Relaxed surfaces of WAl3 (C2/m)

Miller indices refer to the conventional cell with roughly a = 9.2 Å, b = 3.6 Å, c = 29.2 Å, beta = 96.1°. A slab's termination, or an adsorbate's site, needn't be the most stable one. Unless it was free, the lattice is the bulk crystal's, which may come from another functional.

A (119) slab (120 Al and 40 W atoms), relaxed in r2SCAN:
160
Lattice="4.9224 0 0 1.4573 43.0718 0 0 0 24.1467" pbc="T T F"
Al 1.384 23.746 7.227
Al 3.563 9.029 7.251
Al 3.873 22.38 7.332
Al 4.518 35.936 7.286
Al 2.105 37.364 7.319
Al 3.587 3.681 7.399
Al 1.077 5.098 7.441
Al 1.13 7.66 7.354
Al 1.151 10.441 7.43
Al 1.199 13.057 7.442
Al 1.41 18.403 7.38
Al 3.82 19.821 7.425
Al 3.897 25.156 7.403
Al 3.949 27.775 7.405
Al 1.592 29.054 7.436
Al 1.869 34.584 7.434
Al 4.638 38.765 7.407
Al 3.773 14.337 7.475
Al 4.227 33.115 7.484
Al 4.813 41.4 7.464
Al 2.444 42.672 7.456
W 1.343 21.079 7.63
Al 1.634 31.653 7.621
Al 1.044 2.205 7.67
W 3.525 6.361 7.652
Al 3.788 16.931 7.659
W 3.606 11.67 7.782
W 1.43 26.389 7.756
W 2.222 39.996 7.84
W 3.518 0.977 7.895
W 1.357 15.717 7.923
W 4.102 30.429 7.898
W 4.805 18.451 9.643
W 2.068 3.738 9.67
Al 2.118 6.33 9.731
Al 4.609 7.661 9.681
Al 4.631 10.294 9.745
Al 2.383 19.739 9.737
Al 4.86 21.042 9.714
Al 2.429 22.376 9.658
W 4.907 23.708 9.75
Al 2.454 25.009 9.718
W 2.596 33.165 9.652
Al 2.788 35.784 9.658
Al 5.351 37.129 9.675
Al 4.565 5.02 9.754
W 2.163 8.991 9.776
Al 2.121 11.631 9.795
Al 4.641 13.001 9.806
Al 4.865 26.344 9.768
Al 2.467 27.715 9.777
Al 5.163 34.43 9.752
Al 3.101 38.57 9.76
Al 3.328 41.414 9.772
W 2.158 14.333 9.899
W 4.91 29.041 9.871
Al 5.006 31.834 9.943
Al 5.635 39.976 9.892
W 5.831 42.727 9.891
Al 1.949 1.067 10.002
Al 4.44 2.429 9.974
Al 4.661 15.755 9.997
Al 2.253 17.151 9.966
Al 2.484 30.46 9.974
W 1.276 35.737 11.839
W 0.731 6.311 11.905
W 3.474 21.031 11.883
Al 1.073 22.2 11.941
Al 3.105 4.778 12.041
Al 3.25 7.495 11.962
Al 0.814 8.877 12.012
Al 3.248 10.195 12.022
Al 0.908 19.479 12.031
Al 3.561 23.593 11.985
Al 1.073 24.904 11.994
Al 3.628 34.189 12.021
Al 3.821 36.885 11.967
Al 1.459 38.368 12.034
Al 0.715 3.561 12.126
W 0.798 11.519 12.086
Al 3.434 18.271 12.116
W 3.544 26.232 12.06
Al 1.094 27.556 12.125
Al 3.528 28.873 12.134
Al 1.237 32.973 12.106
Al 3.986 39.64 12.069
Al 1.813 41.182 12.077
Al 4.341 42.454 12.112
Al 0.522 0.865 12.179
Al 3.269 12.846 12.153
Al 0.781 14.158 12.162
Al 3.269 15.55 12.206
Al 1.092 30.256 12.185
W 3.612 31.439 12.242
W 3.067 2.013 12.308
W 0.868 16.719 12.264
Al 4.604 21.995 14.149
Al 2.394 36.683 14.145
Al 4.259 5.916 14.204
Al 1.858 7.291 14.172
Al 2.089 20.6 14.181
W 2.184 23.417 14.247
Al 4.825 35.322 14.172
W 4.355 8.709 14.276
Al 4.623 24.749 14.341
W 4.891 38.095 14.255
Al 5.087 40.846 14.254
Al 4.102 3.32 14.394
Al 1.876 10.036 14.369
Al 4.399 11.406 14.379
Al 1.888 12.741 14.429
W 4.357 14.042 14.397
Al 4.405 16.708 14.433
Al 1.959 18.011 14.41
Al 2.222 26.119 14.351
Al 4.634 27.456 14.402
W 2.179 28.759 14.371
Al 2.225 31.42 14.416
Al 4.699 32.731 14.393
Al 2.471 39.408 14.375
Al 2.699 42.253 14.387
Al 3.913 0.621 14.472
Al 1.554 1.966 14.488
W 1.746 4.585 14.495
Al 1.913 15.374 14.488
W 4.46 19.299 14.504
Al 4.656 30.089 14.466
W 2.274 34.012 14.477
W 5.163 7.321 16.249
W 2.986 22.033 16.224
W 5.747 36.773 16.251
W 3.577 40.826 16.307
W 2.912 11.361 16.391
W 5.659 26.08 16.365
Al 2.708 6.097 16.525
W 2.999 16.671 16.517
Al 5.477 20.819 16.488
W 5.74 31.39 16.494
Al 3.298 35.545 16.476
Al 2.473 3.166 16.712
Al 5.038 4.635 16.663
Al 2.751 8.696 16.71
Al 0.393 9.975 16.741
Al 0.445 12.594 16.744
Al 5.445 17.929 16.722
Al 5.492 23.413 16.672
Al 3.144 24.693 16.705
Al 3.191 27.31 16.717
Al 3.265 32.652 16.706
Al 5.678 34.07 16.748
Al 3.356 38.15 16.691
Al 5.909 39.422 16.683
Al 6.084 42.057 16.739
Al 2.237 0.386 16.827
Al 5.392 15.37 16.814
Al 2.932 19.347 16.767
Al 3.212 30.09 16.793
Al 4.746 1.815 16.861
Al 2.959 14.004 16.92
Al 5.702 28.721 16.896

A (001) slab (24 Al and 8 W atoms), relaxed in r2SCAN:
32
Lattice="3.6474 0 0 -1.8237 4.5721 0 0 0 42.5072" pbc="T T F"
Al 1.824 4.245 7.452
Al 0 2.311 8.149
Al 1.824 0.414 9.264
W 1.824 3.112 10.004
Al 0 1.297 10.991
Al 0 3.899 11.851
W 1.824 2.064 12.948
Al 0 0.201 13.624
Al 0 2.886 14.558
Al 1.824 0.943 15.448
W 1.824 3.611 16.329
Al 0 1.701 17.221
Al 0 4.311 18.106
Al 1.824 2.442 19.057
W 0 0.564 19.703
Al 0 3.276 20.834
Al 1.824 1.296 21.673
W 1.824 4.008 22.805
Al 0 2.13 23.45
Al 1.824 0.261 24.401
Al 1.824 2.871 25.286
W 0 0.961 26.178
Al 0 3.63 27.059
Al 1.824 1.686 27.949
Al 1.824 4.371 28.883
W 0 2.509 29.56
Al 1.824 0.674 30.656
Al 1.824 3.275 31.516
W 0 1.46 32.504
Al 0 4.158 33.243
Al 1.824 2.261 34.358
Al 0 0.327 35.055

A (31-5) slab (120 Al and 40 W atoms), relaxed in r2SCAN:
160
Lattice="7.13 0 0 2.3395 30.083 0 0 0 24.3243" pbc="T T F"
Al 1.12 7.635 7.296
Al 6.94 13.223 7.35
Al 1.767 15.144 7.346
Al 4.392 3.985 7.376
Al 3.751 6.746 7.444
Al 5.565 8.588 7.435
Al 4.309 14.158 7.42
Al 3.641 27.445 7.431
Al 1.783 4.817 7.471
Al 4.892 11.359 7.47
Al 6.918 23.772 7.544
Al 7.074 3.032 7.633
Al 7.522 10.462 7.573
Al 6.258 16.341 7.64
Al 3.651 17.23 7.631
Al 4.297 24.624 7.639
Al 6.273 26.553 7.611
Al 8.107 28.385 7.573
Al 0.59 0.231 7.698
Al 5.087 1.092 7.657
W 6.316 5.823 7.726
W 2.925 9.607 7.654
W 2.299 12.328 7.667
Al 8.19 18.24 7.77
Al 2.453 22.85 7.816
W 5.44 29.427 7.822
W 2.536 2.059 7.895
Al 3.131 20.017 7.919
Al 7.519 20.918 7.858
W 8.825 25.642 7.893
W 5.622 19.017 8.014
W 5.035 21.916 8.054
Al 0.898 6.052 9.741
Al 5.36 7.034 9.73
Al 2.757 7.97 9.745
W 7.305 8.74 9.665
W 6.592 11.937 9.737
Al 3.982 12.574 9.727
Al 5.975 14.549 9.74
Al 6.098 4.232 9.827
W 3.508 5.147 9.827
Al 4.683 9.833 9.788
Al 2.006 10.756 9.83
Al 1.456 13.664 9.768
W 2.712 28.564 9.813
Al 4.224 2.339 9.913
Al 1.631 3.321 9.913
Al 3.484 15.569 9.919
Al 3.407 25.86 9.897
Al 7.887 26.851 9.908
Al 5.269 27.772 9.889
Al 7.258 29.634 9.915
Al 2.238 0.475 10.026
W 6.837 1.584 9.99
Al 8.007 16.458 9.966
W 2.866 18.198 10.04
Al 8.595 24.043 9.995
W 6.014 24.973 9.988
Al 5.442 17.5 10.137
W 2.181 21.356 10.137
Al 6.707 22.15 10.095
Al 4.122 23.113 10.078
Al 7.392 19.317 10.169
Al 4.749 20.258 10.183
W 4.5 8.062 11.926
Al 6.384 10.1 11.872
Al 5.209 5.39 12.039
Al 2.564 6.339 11.984
Al 7.109 7.288 11.95
W 3.773 11.249 12.035
Al 1.182 11.95 12.021
Al 5.758 12.985 12.034
Al 3.305 3.548 12.117
W 0.69 4.464 12.082
Al 1.908 9.169 12.051
Al 3.182 13.871 12.072
Al 2.482 27.075 12.097
W 6.998 27.934 12.098
Al 8.956 29.899 12.06
W 4.004 0.816 12.226
Al 1.39 1.674 12.228
Al 5.919 2.607 12.172
W 3.182 24.286 12.243
Al 7.697 25.201 12.207
Al 5.083 26.143 12.153
Al 7.82 14.878 12.252
Al 5.244 15.764 12.29
Al 2.69 16.799 12.304
W 7.229 17.501 12.29
Al 1.964 19.581 12.273
Al 8.438 22.41 12.34
Al 5.793 23.36 12.285
Al 4.386 28.934 12.265
W 6.502 20.688 12.398
Al 3.893 21.462 12.374
Al 4.618 18.649 12.453
Al 6.253 8.492 14.141
Al 6.88 5.636 14.247
Al 4.295 6.6 14.229
W 1.691 7.393 14.187
Al 3.61 9.432 14.155
Al 5.56 11.249 14.187
W 4.988 3.776 14.337
Al 2.408 4.706 14.329
W 1.006 10.551 14.285
W 4.165 27.165 14.335
Al 8.765 28.275 14.298
Al 5.733 0.977 14.435
Al 3.115 1.898 14.417
Al 0.465 2.889 14.427
Al 2.995 12.291 14.359
Al 7.518 13.18 14.405
Al 2.241 25.428 14.411
Al 6.778 26.41 14.411
Al 6.084 29.199 14.409
W 1.16 0.185 14.511
Al 1.866 17.993 14.495
Al 6.319 18.917 14.536
W 7.494 23.602 14.497
Al 4.904 24.517 14.497
Al 5.027 14.2 14.585
Al 2.416 15.085 14.556
Al 7.02 16.175 14.597
W 4.41 16.812 14.587
Al 8.245 20.78 14.58
Al 5.643 21.715 14.594
Al 2.974 22.698 14.584
W 3.697 20.009 14.659
W 5.967 6.833 16.27
W 5.38 9.732 16.311
W 2.177 3.107 16.431
Al 0.741 8.732 16.406
W 8.466 26.691 16.43
Al 1.419 5.899 16.509
Al 3.484 7.832 16.466
W 7.902 29.405 16.502
Al 2.812 10.509 16.555
W 4.686 22.927 16.598
Al 3.282 28.518 16.626
Al 4.729 2.197 16.713
Al 6.705 4.126 16.685
Al 7.352 11.519 16.693
Al 4.744 12.409 16.684
W 1.573 16.422 16.657
W 8.077 19.143 16.67
Al 3.929 25.718 16.691
Al 5.915 27.657 16.667
Al 2.895 0.364 16.751
Al 4.084 4.977 16.781
Al 3.48 18.288 16.751
Al 0.231 1.305 16.893
Al 6.693 14.592 16.905
Al 6.11 17.39 16.855
Al 5.437 20.162 16.889
Al 7.251 22.003 16.88
Al 2.089 23.932 16.853
Al 6.61 24.765 16.948
Al 2.105 13.606 16.978
Al 4.062 15.527 16.975
Al 2.752 21.114 17.029

A (20-3) slab (72 Al and 24 W atoms), relaxed in r2SCAN:
96
Lattice="3.6474 0 0 -1.8237 30.4074 0 0 0 27.8723" pbc="T T F"
Al 0 7.46 7.379
Al 0 12.917 7.576
Al 0 10.136 7.771
W 0 24.704 7.986
Al 0 27.444 8.061
Al 1.824 2.926 8.345
Al 1.824 5.718 8.417
Al 0 30.391 8.486
Al 1.824 14.513 8.737
Al 1.824 17.403 8.801
Al 1.824 23.111 8.829
W 1.824 8.552 8.97
W 1.824 11.675 8.991
Al 1.824 20.27 9.141
Al 1.824 26.033 9.251
W 0 1.543 9.683
W 1.824 28.828 9.653
Al 0 4.295 9.854
Al 0 7.107 10.078
Al 0 15.948 10.113
W 0 18.67 10.251
W 0 21.828 10.331
Al 0 10.155 10.402
Al 0 13.031 10.416
Al 0 24.608 10.571
Al 0 27.435 10.855
Al 0 30.389 11.094
Al 1.824 2.837 11.19
W 1.824 5.77 11.395
Al 1.824 17.334 11.648
Al 1.824 8.685 11.663
Al 1.824 20.278 11.747
Al 1.824 14.55 11.802
Al 1.824 11.63 11.875
Al 1.824 23.127 11.869
W 1.824 26.043 12.184
Al 1.824 28.939 12.383
Al 0 1.45 12.584
Al 0 4.33 12.642
Al 0 7.221 12.922
Al 0 18.813 13.072
W 0 9.971 13.2
W 0 13.271 13.254
Al 0 15.933 13.309
Al 0 21.701 13.286
Al 0 24.583 13.362
Al 0 27.488 13.662
W 0 30.22 13.917
W 1.824 3.091 13.955
Al 1.824 5.822 14.211
Al 1.824 8.728 14.51
Al 1.824 11.609 14.587
Al 1.824 17.377 14.563
W 1.824 20.039 14.618
W 1.824 23.339 14.672
Al 1.824 14.497 14.8
Al 1.824 26.089 14.95
Al 1.824 28.98 15.23
Al 0 1.453 15.288
Al 0 4.371 15.489
W 0 7.267 15.688
Al 0 10.183 16.003
Al 0 21.68 15.997
Al 0 13.032 16.125
Al 0 18.76 16.07
Al 0 15.977 16.225
Al 0 24.626 16.21
W 0 27.541 16.477
Al 1.824 0.066 16.682
Al 1.824 2.922 16.778
Al 1.824 5.876 17.017
Al 1.824 8.703 17.301
W 1.824 11.482 17.541
Al 1.824 20.279 17.457
Al 1.824 23.155 17.471
W 1.824 14.64 17.621
Al 1.824 17.363 17.759
Al 1.824 26.203 17.795
Al 1.824 29.015 18.019
W 0 1.36 18.189
W 0 4.482 18.219
Al 0 7.278 18.622
Al 0 13.04 18.731
W 0 21.636 18.881
W 0 24.758 18.902
Al 0 10.199 19.043
Al 0 15.907 19.071
Al 0 18.797 19.136
Al 1.824 2.92 19.387
Al 0 27.593 19.456
Al 0 30.385 19.528
Al 1.824 5.866 19.812
W 1.824 8.606 19.886
Al 1.824 23.174 20.101
Al 1.824 20.393 20.296
Al 1.824 25.851 20.493
